Relaxed structures: P63mc CdBr2(0001) [4H polytype] on P-3m1 La2O2S(0001)

1 cell of CdBr2(0001) on 1 of La2O2S(0001), with [2-1-10] along [11-20]; the film is strained by +1.3% and +1.3% in the plane and −1.0% along its normal. The learned potential PET-MAD placed the film on the substrate, for up to three pairs of terminations. DFT then relaxed up to 6 Å on each side of the interface, with the rest of the substrate held and the rest of the film rigid, and the same atoms of each slab alone.

The interface (8 Br, 4 Cd, 6 La, 6 O and 3 S atoms), relaxed in r2SCAN+rVV10:
27
Lattice="4.0424 0 0 -2.0212 3.5008 0 0 0 57.6" pbc="T T F"
O -0.005 2.33 7.062
La 2.015 1.164 7.63
S 4.037 0.001 9.598
La -0.007 2.331 11.555
O 2.021 1.167 12.187
O 0 2.334 13.967
La 2.021 1.167 14.602
S 0 0 16.543
La 0 2.334 18.484
O 2.021 1.167 19.118
O 0 2.334 20.899
La 2.021 1.167 21.532
S -2.021 3.5 23.478
La 0 2.333 25.418
O 2.022 1.166 26.002
Br 0.005 2.324 28.845
Cd 2.026 1.156 30.36
Br 2.026 3.49 31.9
Br 2.028 1.139 35.029
Cd 0.007 2.306 36.574
Br 2.028 3.473 38.122
Br 2.029 1.131 41.267
Cd 2.029 3.465 42.813
Br 0.008 2.298 44.36
Br 2.028 1.129 47.49
Cd 0.008 2.296 49.027
Br 2.028 3.463 50.561

The strained slab of P63mc CdBr2(0001) [4H polytype] alone (8 Br and 4 Cd atoms), relaxed in r2SCAN+rVV10:
12
Lattice="4.0424 0 0 -2.0212 3.5008 0 0 0 35.84" pbc="T T F"
Br 2.028 1.124 7.048
Cd 2.029 3.459 8.587
Br 0.007 2.29 10.123
Br 2.032 1.123 13.259
Cd 0.011 2.29 14.805
Br 2.032 3.457 16.352
Br 2.032 1.115 19.497
Cd 2.032 3.449 21.043
Br 0.011 2.282 22.59
Br 2.032 1.112 25.721
Cd 0.012 2.279 27.257
Br 2.032 3.446 28.791
